Relaxed point defects in Mn2FeGe5 (P-4n2)

Each is one defect in a periodic cell, named by the atoms that it adds and removes. Nearby atoms may have rearranged, and its site needn't be the most stable one. Unless it was free, the lattice is the bulk crystal's, which may come from another functional.

As in place of one Mn atom (AsFe16Ge80Mn31, net moment 2 μB), relaxed in r2SCAN:
128
Lattice="11.5069 0 0 11.5069 11.5069 0 23.0138 0 13.9873" pbc="T T T"
Mn 5.758 0.017 0.021
Mn 11.513 0.024 0.014
Mn 11.506 5.758 0.021
Mn 17.266 5.765 0.027
Ge 12.933 1.993 0.608
Ge 7.138 1.985 0.677
Ge 10.108 3.807 0.668
Ge 15.89 3.814 0.663
Ge 12.893 7.7 0.684
Ge 18.629 7.729 0.715
Ge 15.9 9.554 0.687
Ge 21.633 9.564 0.691
Fe 2.9 0.019 1.194
Fe 8.632 0.027 1.231
Fe 8.63 5.768 1.242
Fe 14.39 5.758 1.24
Ge 24.015 10.238 1.927
Ge 4.822 1.21 2.076
Ge 10.552 1.251 2.051
Ge 12.431 4.571 2.058
Ge 18.193 4.597 2.1
Ge 10.582 6.929 2.1
Ge 16.34 6.928 2.084
Ge 18.211 10.356 2.101
Mn 8.615 2.914 2.423
Mn 14.397 2.913 2.393
Mn 14.406 8.613 2.427
Mn 20.154 8.657 2.434
Ge 13.252 1.015 3.3
Ge 26.948 10.548 3.435
Ge 7.567 1.013 3.478
Ge 15.456 4.769 3.464
Ge 21.175 4.799 3.482
Ge 13.381 6.697 3.481
Ge 19.135 6.763 3.494
Mn 17.277 8.631 3.532
Mn 23.04 8.658 3.526
Ge 21.174 10.627 3.523
Mn 11.498 2.903 3.58
Mn 17.242 2.891 3.582
Mn 17.241 0.004 4.662
Mn 17.302 5.728 4.653
Mn 23.014 5.779 4.664
Ge 15.396 1.889 4.822
Ge 13.322 3.867 4.841
Ge 25.093 9.278 4.809
Ge 21.165 1.976 4.871
Ge 19.073 3.834 4.858
Ge 27.118 7.581 4.92
Ge 21.252 7.747 4.911
Ge 19.053 9.581 4.863
As 23.414 11.028 4.88
Fe 20.034 0.038 5.801
Fe 25.905 5.743 5.832
Fe 20.128 5.786 5.809
Fe 25.901 11.441 5.812
Ge 18.146 1.647 6.22
Ge 12.315 1.78 6.166
Ge 16.336 4.111 6.217
Ge 22.057 4.21 6.284
Ge 18.185 7.34 6.267
Ge 23.926 7.351 6.3
Ge 27.856 9.893 6.258
Ge 21.981 10.028 6.591
Mn 20.102 2.905 7.021
Mn 25.889 2.882 7.004
Mn 25.932 8.578 7.033
Mn 31.602 8.614 7.047
Ge 21.505 0.983 7.633
Ge 15.774 0.912 7.654
Ge 18.722 4.837 7.674
Ge 24.512 4.836 7.69
Ge 27.256 6.637 7.729
Ge 21.483 6.675 7.715
Ge 24.588 10.537 7.737
Ge 30.226 10.602 7.679
Fe 17.243 2.876 8.231
Fe 28.765 8.616 8.236
Fe 22.997 2.923 8.261
Fe 23.001 8.593 8.32
Ge 24.928 1.666 9.008
Ge 19.183 1.686 9.059
Ge 26.811 4.038 9.09
Ge 21.039 4.053 9.097
Ge 24.963 7.441 9.106
Ge 30.687 7.439 9.099
Ge 26.837 9.776 9.109
Ge 32.521 9.74 9.163
Mn 23.007 5.749 9.432
Mn 28.762 5.745 9.431
Mn 28.748 11.499 9.436
Mn 34.49 11.479 9.353
Ge 21.963 1.884 10.449
Ge 27.707 1.89 10.451
Ge 24.047 3.845 10.455
Ge 29.802 3.853 10.47
Ge 27.731 7.631 10.492
Ge 33.478 7.627 10.497
Ge 29.799 9.615 10.476
Ge 35.536 9.602 10.474
Mn 37.377 11.502 10.532
Mn 20.132 0.008 10.554
Mn 25.892 5.742 10.565
Mn 31.634 5.755 10.565
Mn 25.888 2.885 11.66
Mn 31.644 2.884 11.659
Mn 31.641 8.637 11.667
Mn 37.396 8.631 11.653
Ge 24.098 0.979 11.832
Ge 29.842 0.963 11.85
Ge 39.191 10.559 11.848
Ge 27.698 4.81 11.855
Ge 33.444 4.815 11.851
Ge 29.859 6.714 11.878
Ge 35.604 6.709 11.858
Ge 33.425 10.554 11.874
Fe 28.772 2.888 12.802
Fe 34.517 2.887 12.784
Fe 34.526 8.636 12.808
Fe 40.276 8.638 12.809
Ge 26.837 1.279 13.217
Ge 32.567 1.271 13.224
Ge 30.723 4.505 13.233
Ge 36.477 4.519 13.219
Ge 38.33 7.033 13.246
Ge 36.487 10.28 13.193
Ge 42.216 10.251 13.236
Ge 32.57 7.039 13.267

As in place of one Fe atom (AsFe15Ge80Mn32, net moment 3 μB), relaxed in r2SCAN:
128
Lattice="11.5069 0 0 11.5069 11.5069 0 23.0138 0 13.9873" pbc="T T T"
Ge 6.934 1.928 0.788
Ge 12.694 1.927 0.804
Ge 10.325 3.806 0.792
Ge 16.075 3.809 0.792
Ge 12.693 7.699 0.782
Ge 18.449 7.693 0.766
Ge 16.09 9.556 0.791
Ge 21.834 9.557 0.79
Fe 8.622 5.752 1.124
Fe 14.383 5.758 1.125
Fe 14.388 11.499 1.135
Fe 20.135 11.498 1.129
Ge 10.528 6.799 2.139
Ge 16.277 6.789 2.146
Ge 4.765 1.025 2.17
Ge 10.512 1.035 2.176
Mn 8.615 2.876 2.236
Ge 12.478 4.747 2.173
Ge 18.227 4.732 2.155
Mn 14.385 8.644 2.232
Mn 20.129 8.628 2.228
Ge 18.241 10.492 2.166
Ge 23.992 10.502 2.17
Mn 14.37 2.884 2.253
Mn 17.234 2.89 3.336
Mn 17.257 8.637 3.329
Mn 23.005 8.651 3.336
Mn 11.48 2.904 3.385
Ge 15.334 4.68 3.535
Ge 21.041 4.706 3.473
Ge 13.434 6.881 3.538
Ge 19.154 6.864 3.528
Ge 21.06 10.406 3.533
Ge 26.843 10.424 3.538
Ge 7.659 1.119 3.577
Ge 13.404 1.131 3.593
Mn 22.99 5.812 4.411
Mn 17.251 0.003 4.515
Mn 17.25 5.766 4.513
Mn 22.993 11.475 4.482
Ge 15.632 1.94 4.944
Ge 18.851 3.799 4.935
Ge 13.139 3.86 4.936
Ge 21.36 7.712 4.903
Ge 27.14 7.75 4.907
Ge 18.852 9.558 4.941
Ge 24.641 9.552 4.934
Ge 21.407 1.893 5
Fe 20.077 5.785 5.673
Fe 25.951 5.806 5.689
Fe 25.923 11.478 5.706
Fe 31.614 11.472 5.708
Ge 21.961 4.332 6.036
Ge 16.355 4.313 6.326
Ge 23.915 7.139 6.33
Ge 18.173 7.198 6.328
Ge 22.083 10.039 6.308
Ge 12.425 1.205 6.386
Ge 18.134 1.358 6.386
Ge 27.873 10.138 6.395
Mn 20.065 2.842 6.928
Mn 14.339 2.887 6.937
Mn 20.13 8.607 6.922
Mn 25.902 8.646 6.914
Ge 27.224 6.766 7.706
Ge 15.517 0.943 7.834
Ge 21.307 0.9 7.771
As 23.357 3.405 7.785
Ge 18.948 4.824 7.793
Ge 21.325 6.641 7.753
Ge 24.718 10.549 7.823
Ge 30.508 10.582 7.797
Ge 25.065 5.132 7.859
Fe 17.24 2.861 8.119
Fe 23.016 8.617 8.112
Fe 28.804 8.66 8.134
Ge 21.116 3.794 9.144
Ge 19.133 1.819 9.158
Ge 26.912 3.867 9.213
Mn 23.055 5.732 9.218
Ge 30.684 7.59 9.151
Ge 24.942 7.663 9.163
Ge 32.636 9.628 9.16
Ge 26.901 9.654 9.17
Mn 28.767 11.487 9.226
Ge 24.805 1.855 9.284
Mn 28.774 5.752 9.264
Mn 34.513 11.486 9.266
Mn 31.658 5.724 10.32
Mn 25.906 5.766 10.329
Mn 31.628 11.472 10.355
Mn 37.406 11.486 10.358
Ge 29.739 3.958 10.535
Ge 33.571 7.503 10.53
Ge 29.73 9.712 10.548
Ge 22.028 1.745 10.573
Ge 27.805 1.732 10.566
Ge 27.816 7.529 10.55
Ge 35.471 9.724 10.578
Ge 24.01 4.039 10.698
Mn 31.625 2.851 11.55
Mn 31.65 8.61 11.507
Mn 37.4 8.625 11.513
Mn 25.911 2.867 11.554
Ge 30.016 0.904 11.95
Ge 27.527 4.825 11.94
Ge 30.024 6.66 11.918
Ge 35.78 6.68 11.938
Ge 33.263 10.572 11.945
Ge 24.267 0.905 11.977
Ge 33.233 4.802 11.969
Ge 39.017 10.564 11.959
Fe 28.762 2.862 12.718
Fe 34.521 8.622 12.711
Fe 40.277 8.618 12.705
Fe 34.521 2.866 12.754
Ge 32.559 7.214 13.338
Ge 26.815 1.462 13.385
Ge 32.564 1.452 13.364
Ge 36.489 4.249 13.403
Ge 30.711 4.258 13.384
Ge 38.311 7.223 13.352
Ge 36.487 10.019 13.368
Ge 42.243 10.022 13.352
Mn 28.765 5.753 13.914
Mn 34.522 5.753 13.919
Mn 34.523 11.498 13.94
Mn 40.276 11.495 13.926

As in place of one Ge atom (AsFe16Ge79Mn32, net moment 0.9 μB), relaxed in r2SCAN:
128
Lattice="11.5069 0 0 11.5069 11.5069 0 23.0138 0 13.9873" pbc="T T T"
Mn 5.753 0.001 0
Mn 11.511 5.725 0.03
Mn 17.254 5.755 0.004
Ge 10.084 3.781 0.63
Ge 12.848 1.947 0.675
Ge 7.084 1.955 0.713
Ge 15.929 3.798 0.711
Ge 12.817 7.719 0.731
Ge 18.58 7.71 0.724
Ge 15.938 9.555 0.721
Ge 21.688 9.551 0.723
Fe 2.877 0.006 1.209
Fe 8.63 -0.001 1.211
Fe 14.37 5.747 1.21
Fe 8.622 5.755 1.21
Ge 4.812 1.132 2.104
Ge 10.564 1.159 2.088
As 12.453 4.629 2.126
Ge 18.195 4.623 2.106
Ge 10.541 6.9 2.109
Ge 16.309 6.882 2.111
Ge 18.199 10.385 2.11
Ge 23.952 10.393 2.114
Mn 8.625 2.874 2.382
Mn 14.349 2.908 2.374
Mn 14.384 8.636 2.376
Mn 20.133 8.637 2.384
Ge 7.614 1.013 3.495
Ge 13.371 1.023 3.496
Mn 11.511 2.898 3.51
Mn 17.253 2.878 3.499
Ge 15.41 4.74 3.515
Ge 21.127 4.747 3.489
Ge 13.39 6.798 3.537
Ge 19.12 6.77 3.497
Mn 17.26 8.633 3.494
Mn 23.017 8.633 3.494
Ge 21.154 10.509 3.488
Ge 26.902 10.498 3.498
Mn 11.509 0.005 4.617
Mn 17.261 0 4.618
Mn 23.017 5.747 4.597
Mn 17.268 5.755 4.627
Ge 15.516 1.932 4.896
Ge 21.26 1.931 4.88
Ge 13.269 3.812 4.92
Ge 19.01 3.816 4.885
Ge 21.264 7.692 4.881
Ge 27.044 7.692 4.907
Ge 19.018 9.571 4.879
Ge 24.764 9.573 4.889
Fe 14.386 0 5.786
Fe 20.139 -0.001 5.787
Fe 20.142 5.752 5.782
Fe 25.896 5.76 5.79
Ge 12.434 1.541 6.29
Ge 18.186 1.551 6.277
Ge 16.341 4.2 6.282
Ge 22.093 4.192 6.263
Ge 18.191 7.309 6.282
Ge 23.937 7.298 6.287
Ge 22.094 9.951 6.27
Ge 27.847 9.958 6.281
Mn 20.139 2.876 6.994
Mn 25.895 2.875 7.003
Mn 20.141 8.63 6.996
Mn 25.893 8.629 6.999
Ge 15.71 0.921 7.717
Ge 21.466 0.921 7.71
Ge 18.811 4.831 7.709
Ge 24.571 4.83 7.718
Ge 21.464 6.673 7.711
Ge 27.218 6.678 7.722
Ge 24.568 10.581 7.717
Ge 30.318 10.582 7.709
Fe 17.264 2.875 8.207
Fe 23.015 2.877 8.201
Fe 23.015 8.628 8.203
Fe 28.771 8.63 8.208
Ge 19.198 1.74 9.098
Ge 24.952 1.746 9.104
Ge 21.079 4.011 9.096
Ge 26.835 4.004 9.106
Ge 24.95 7.499 9.109
Ge 30.707 7.501 9.104
Ge 26.836 9.758 9.104
Ge 32.588 9.763 9.099
Mn 23.015 5.753 9.377
Mn 28.772 5.753 9.38
Mn 28.77 11.503 9.374
Mn 34.522 11.505 9.375
Mn 20.14 0.001 10.499
Ge 21.999 1.868 10.482
Ge 27.759 1.863 10.487
Ge 24.03 3.882 10.482
Ge 29.787 3.881 10.484
Mn 25.889 5.748 10.5
Mn 31.644 5.753 10.502
Ge 27.751 7.618 10.492
Ge 33.506 7.619 10.488
Ge 29.786 9.641 10.492
Ge 35.542 9.642 10.488
Mn 37.401 11.504 10.493
Mn 25.891 2.867 11.601
Mn 31.65 2.88 11.622
Mn 31.646 8.628 11.615
Mn 37.397 8.628 11.615
Ge 24.132 0.933 11.866
Ge 29.89 0.939 11.878
Ge 27.648 4.809 11.876
Ge 33.414 4.814 11.859
Ge 29.887 6.702 11.874
Ge 35.648 6.703 11.882
Ge 33.401 10.55 11.87
Ge 39.151 10.561 11.877
Fe 28.768 2.874 12.781
Fe 34.514 2.87 12.769
Fe 34.519 8.624 12.788
Fe 40.274 8.631 12.782
Ge 32.559 1.276 13.236
Ge 36.478 4.435 13.228
Ge 30.704 4.453 13.245
Ge 26.815 1.312 13.255
Ge 32.57 7.064 13.266
Ge 38.322 7.08 13.272
Ge 36.476 10.182 13.272
Ge 42.226 10.178 13.275
Mn 34.521 11.503 13.986

Pd in place of one Mn atom (Fe16Ge80Mn31Pd, net moment 3 μB), relaxed in r2SCAN:
128
Lattice="11.5069 0 0 11.5069 11.5069 0 23.0138 0 13.9873" pbc="T T T"
Mn 5.753 0 0.009
Mn 11.507 0 0.005
Mn 11.507 5.753 0.006
Mn 17.26 5.753 0.009
Ge 7.093 1.962 0.709
Ge 12.87 1.96 0.685
Ge 10.158 3.806 0.706
Ge 15.933 3.801 0.713
Ge 12.856 7.701 0.706
Ge 18.588 7.706 0.713
Ge 15.921 9.545 0.709
Ge 21.651 9.547 0.685
Fe 2.888 0.001 1.215
Fe 8.619 -0.001 1.215
Fe 8.628 5.756 1.219
Fe 14.386 5.751 1.219
Ge 10.539 1.205 2.018
Ge 23.982 10.302 2.018
Ge 4.821 1.146 2.106
Ge 12.445 4.611 2.099
Ge 18.196 4.62 2.109
Ge 10.568 6.896 2.099
Ge 16.325 6.887 2.109
Ge 18.193 10.361 2.106
Mn 8.62 2.891 2.4
Mn 14.382 2.892 2.384
Mn 14.394 8.616 2.4
Mn 20.139 8.615 2.384
Ge 13.4 0.981 3.434
Ge 21.121 10.526 3.434
Ge 7.609 1.001 3.489
Mn 11.499 2.875 3.503
Mn 17.255 2.88 3.519
Ge 15.397 4.748 3.5
Ge 21.159 4.766 3.489
Ge 13.362 6.741 3.489
Ge 19.124 6.759 3.5
Mn 17.265 8.626 3.519
Mn 23.021 8.632 3.503
Ge 26.911 10.506 3.489
Mn 17.26 0 4.631
Mn 17.26 5.753 4.622
Mn 23.014 5.753 4.637
Pd 11.507 0 4.678
Ge 15.493 1.927 4.881
Ge 21.2 1.989 4.862
Ge 13.262 3.803 4.887
Ge 19.016 3.832 4.88
Ge 21.259 7.703 4.887
Ge 27.011 7.674 4.88
Ge 24.828 9.518 4.862
Ge 19.028 9.58 4.881
Fe 20.127 0.01 5.792
Fe 25.891 5.744 5.791
Fe 20.137 5.763 5.791
Fe 25.901 11.497 5.792
Ge 18.179 1.574 6.267
Ge 16.344 4.186 6.263
Ge 22.089 4.185 6.277
Ge 18.177 7.321 6.263
Ge 23.939 7.322 6.277
Ge 27.849 9.933 6.267
Ge 12.45 1.579 6.366
Ge 22.071 9.928 6.366
Mn 14.41 2.883 7.006
Mn 20.128 2.884 7.005
Mn 25.899 8.623 7.005
Mn 31.617 8.624 7.006
Ge 15.745 0.919 7.698
Ge 21.459 0.944 7.708
Ge 18.796 4.839 7.705
Ge 24.555 4.831 7.706
Ge 21.473 6.676 7.706
Ge 27.231 6.668 7.705
Ge 24.568 10.563 7.708
Ge 30.283 10.588 7.698
Fe 17.262 2.881 8.213
Fe 23.009 2.889 8.24
Fe 23.018 8.618 8.24
Fe 28.765 8.626 8.213
Ge 19.194 1.739 9.102
Ge 24.969 1.75 9.112
Ge 21.068 4.027 9.103
Ge 26.834 4.024 9.1
Ge 24.96 7.48 9.103
Ge 30.701 7.483 9.1
Ge 26.834 9.768 9.102
Ge 32.565 9.757 9.112
Mn 17.26 0 9.4
Mn 23.014 0 9.353
Mn 23.014 5.753 9.393
Mn 28.767 5.753 9.39
Mn 20.139 0.004 10.513
Ge 21.994 1.875 10.478
Ge 27.747 1.878 10.481
Ge 24.035 3.885 10.489
Ge 29.787 3.884 10.489
Mn 25.894 5.751 10.517
Mn 31.64 5.756 10.517
Ge 27.747 7.623 10.489
Ge 33.499 7.622 10.489
Ge 29.788 9.629 10.481
Ge 35.54 9.632 10.478
Mn 37.396 11.503 10.513
Mn 25.89 2.876 11.625
Mn 31.644 2.877 11.624
Mn 31.645 8.631 11.625
Mn 37.398 8.63 11.624
Ge 29.874 0.946 11.867
Ge 24.13 0.955 11.869
Ge 27.656 4.807 11.877
Ge 33.408 4.81 11.871
Ge 29.879 6.7 11.877
Ge 35.633 6.697 11.871
Ge 33.404 10.552 11.869
Ge 39.168 10.561 11.867
Fe 28.769 2.878 12.789
Fe 34.518 2.877 12.785
Fe 34.523 8.63 12.785
Fe 40.272 8.629 12.789
Ge 26.824 1.302 13.249
Ge 32.56 1.29 13.239
Ge 36.481 10.217 13.239
Ge 42.218 10.205 13.249
Ge 30.722 4.452 13.258
Ge 36.478 4.452 13.26
Ge 32.564 7.055 13.26
Ge 38.319 7.055 13.258

Pd in place of one Fe atom (Fe15Ge80Mn32Pd, net moment 1.9 μB), relaxed in r2SCAN:
128
Lattice="11.5069 0 0 11.5069 11.5069 0 23.0138 0 13.9873" pbc="T T T"
Ge 6.961 1.946 0.774
Ge 12.717 1.942 0.778
Ge 10.302 3.815 0.778
Ge 16.057 3.81 0.775
Ge 12.716 7.701 0.778
Ge 18.471 7.699 0.771
Ge 16.054 9.564 0.77
Ge 21.808 9.561 0.778
Fe 2.88 0.003 1.144
Fe 8.632 0.001 1.144
Fe 8.631 5.753 1.142
Fe 14.385 5.755 1.146
Ge 4.787 1.042 2.148
Ge 18.232 4.713 2.147
Ge 10.536 6.797 2.149
Ge 23.988 10.465 2.148
Ge 10.535 1.041 2.159
Ge 12.482 4.714 2.16
Ge 16.291 6.794 2.15
Ge 18.235 10.467 2.15
Mn 8.63 2.875 2.263
Mn 14.388 2.881 2.264
Mn 14.391 8.633 2.266
Mn 20.134 8.629 2.267
Mn 11.509 2.878 3.39
Mn 17.262 2.878 3.37
Mn 17.263 8.63 3.371
Mn 23.016 8.631 3.365
Ge 7.672 1.082 3.543
Ge 13.427 1.079 3.527
Ge 15.345 4.675 3.543
Ge 21.099 4.676 3.528
Ge 13.425 6.843 3.533
Ge 19.172 6.832 3.532
Ge 21.099 10.421 3.532
Ge 26.86 10.429 3.533
Mn 17.265 -0.001 4.527
Mn 17.261 5.755 4.528
Mn 23.013 5.779 4.501
Mn 23.018 11.484 4.499
Ge 15.612 1.947 4.917
Ge 18.913 3.808 4.918
Ge 21.364 7.708 4.927
Ge 27.117 7.707 4.919
Ge 18.915 9.556 4.918
Ge 24.667 9.556 4.928
Ge 21.389 1.928 4.96
Ge 13.135 3.828 4.96
Fe 20.122 -0.001 5.723
Fe 20.106 5.771 5.72
Fe 25.909 5.757 5.724
Fe 25.926 11.492 5.72
Ge 12.459 1.39 6.278
Ge 18.177 1.444 6.326
Ge 16.348 4.308 6.324
Ge 22.064 4.37 6.281
Ge 18.168 7.209 6.326
Ge 23.933 7.185 6.336
Ge 22.098 10.076 6.333
Ge 27.863 10.055 6.326
Mn 14.397 2.876 6.944
Mn 20.127 2.878 6.943
Mn 20.137 8.627 6.937
Mn 25.894 8.637 6.937
Ge 15.63 0.931 7.739
Ge 18.895 4.823 7.739
Ge 21.289 0.872 7.789
Ge 24.747 4.884 7.79
Ge 21.352 6.681 7.766
Ge 27.118 6.695 7.76
Ge 24.677 10.583 7.764
Ge 30.42 10.568 7.761
Fe 17.262 2.876 8.14
Pd 23.017 2.88 8.135
Fe 23.016 8.631 8.136
Fe 28.768 8.632 8.144
Ge 19.162 1.838 9.148
Ge 26.871 3.916 9.149
Ge 24.922 7.602 9.146
Ge 30.672 7.579 9.134
Ge 26.864 9.683 9.136
Ge 32.617 9.662 9.146
Ge 25.002 1.835 9.176
Ge 21.03 3.92 9.175
Mn 23.031 5.776 9.277
Mn 28.768 5.758 9.275
Mn 28.769 11.504 9.278
Mn 34.508 11.485 9.28
Mn 25.898 5.759 10.363
Mn 31.645 5.774 10.392
Mn 31.641 11.502 10.364
Mn 37.4 11.489 10.396
Ge 27.806 1.795 10.536
Ge 29.73 3.96 10.535
Ge 27.801 7.562 10.528
Ge 33.555 7.558 10.536
Ge 29.737 9.699 10.528
Ge 35.493 9.704 10.538
Ge 22.044 1.758 10.598
Ge 23.985 3.997 10.598
Mn 25.894 2.876 11.524
Mn 31.643 2.88 11.523
Mn 31.644 8.631 11.529
Mn 37.403 8.631 11.531
Ge 24.253 0.929 11.94
Ge 29.997 0.928 11.922
Ge 27.539 4.828 11.923
Ge 33.282 4.828 11.94
Ge 29.982 6.685 11.923
Ge 35.752 6.691 11.923
Ge 33.295 10.571 11.923
Ge 39.065 10.576 11.925
Fe 28.769 2.878 12.719
Fe 34.523 2.879 12.727
Fe 34.523 8.631 12.727
Fe 40.277 8.63 12.722
Ge 26.81 1.443 13.333
Ge 30.728 4.312 13.332
Ge 32.561 7.203 13.337
Ge 38.312 7.198 13.337
Ge 36.484 10.061 13.337
Ge 42.24 10.065 13.334
Ge 32.555 1.458 13.352
Ge 36.491 4.301 13.351
Mn 23.012 0.003 13.933
Mn 28.773 0 13.932
Mn 28.766 5.756 13.931
Mn 34.526 5.753 13.932

Pd in place of one Ge atom (Fe16Ge79Mn32Pd, net moment 3.5 μB), relaxed in r2SCAN:
128
Lattice="11.5069 0 0 11.5069 11.5069 0 23.0138 0 13.9873" pbc="T T T"
Ge 16.017 3.816 0.744
Ge 16.019 9.545 0.742
Ge 6.969 1.941 0.761
Ge 12.727 1.912 0.765
Ge 10.265 3.818 0.752
Ge 12.732 7.708 0.764
Ge 18.462 7.7 0.768
Ge 21.833 9.545 0.791
Fe 14.4 11.474 1.118
Fe 8.623 5.752 1.168
Fe 14.372 5.755 1.163
Fe 20.138 11.496 1.163
Ge 4.772 1.062 2.129
Ge 10.543 1.061 2.144
Ge 18.213 4.687 2.133
Ge 10.547 6.779 2.144
Ge 18.207 10.46 2.14
Ge 12.484 4.658 2.157
Ge 16.289 6.77 2.162
Ge 24.015 10.491 2.171
Mn 14.383 2.841 2.274
Mn 8.629 2.878 2.276
Mn 14.393 8.602 2.304
Mn 20.134 8.603 2.272
Mn 11.515 2.861 3.431
Mn 17.278 2.863 3.392
Mn 17.266 8.614 3.384
Mn 23.011 8.619 3.366
Ge 7.693 1.065 3.543
Ge 13.403 6.771 3.518
Ge 19.168 6.791 3.514
Ge 21.057 10.436 3.473
Ge 26.87 10.462 3.483
Ge 15.331 4.634 3.6
Ge 21.127 4.65 3.559
Ge 13.406 1.162 3.795
Mn 17.268 5.746 4.536
Mn 22.992 11.384 4.474
Mn 28.798 11.491 4.533
Mn 23.008 5.744 4.581
Ge 18.949 3.801 4.908
Ge 21.339 7.675 4.895
Ge 27.086 7.677 4.887
Ge 18.938 9.536 4.899
Ge 24.747 9.493 4.851
Ge 15.671 1.93 4.971
Ge 21.452 1.92 5.032
Ge 13.025 3.753 5.144
Fe 25.891 5.737 5.745
Fe 20.132 5.756 5.748
Fe 26.013 11.409 5.662
Fe 31.636 11.492 5.713
Ge 22.074 9.95 6.247
Ge 18.205 1.463 6.319
Ge 18.17 7.217 6.313
Ge 23.937 7.195 6.349
Ge 27.885 9.964 6.26
Pd 12.328 1.402 6.439
Ge 16.406 4.369 6.362
Ge 22.092 4.365 6.452
Mn 20.12 8.625 6.943
Mn 25.895 8.62 6.932
Mn 20.131 2.903 6.962
Mn 14.515 2.958 6.972
Ge 24.559 10.613 7.53
Ge 21.469 0.991 7.63
Ge 15.673 0.912 7.687
Ge 30.407 10.58 7.735
Ge 18.905 4.849 7.768
Ge 24.707 4.85 7.839
Ge 21.353 6.708 7.788
Ge 27.115 6.691 7.777
Fe 23.003 8.635 8.143
Fe 17.284 2.892 8.162
Fe 28.763 8.635 8.152
Fe 22.966 3.036 8.334
Ge 24.88 1.719 8.878
Ge 19.199 1.808 9.12
Ge 24.929 7.617 9.143
Ge 30.675 7.596 9.144
Ge 26.823 9.749 9.065
Ge 32.616 9.751 9.088
Mn 23.01 0.02 9.213
Ge 21.024 3.947 9.205
Ge 26.872 3.924 9.187
Mn 17.273 0.01 9.286
Mn 23.016 5.796 9.327
Mn 28.77 5.77 9.31
Mn 20.135 0.006 10.419
Mn 25.883 0.043 10.384
Mn 25.89 5.774 10.386
Mn 31.632 5.788 10.419
Ge 22.042 1.83 10.513
Ge 27.783 1.814 10.522
Ge 23.984 3.882 10.484
Ge 29.735 3.93 10.528
Ge 27.783 7.615 10.5
Ge 33.538 7.625 10.517
Ge 29.743 9.705 10.524
Ge 35.495 9.735 10.506
Mn 37.382 8.638 11.536
Mn 25.908 2.904 11.603
Mn 31.637 2.882 11.564
Mn 31.63 8.635 11.557
Ge 29.964 0.936 11.92
Ge 24.208 0.959 11.89
Ge 33.343 4.843 11.894
Ge 27.57 4.851 11.915
Ge 29.942 6.688 11.909
Ge 35.695 6.678 11.888
Ge 33.283 10.567 11.942
Ge 39.066 10.577 11.882
Fe 28.758 2.883 12.73
Fe 34.509 2.882 12.743
Fe 34.52 8.639 12.723
Fe 40.263 8.634 12.729
Ge 26.82 1.384 13.312
Ge 32.556 1.411 13.327
Ge 30.726 4.354 13.321
Ge 36.457 4.362 13.341
Ge 32.548 7.169 13.325
Ge 38.299 7.169 13.315
Ge 36.476 10.105 13.294
Ge 42.233 10.082 13.337
Mn 28.761 5.759 13.942
Mn 34.513 5.76 13.948
Mn 34.521 11.504 13.929
Mn 40.275 11.495 13.937
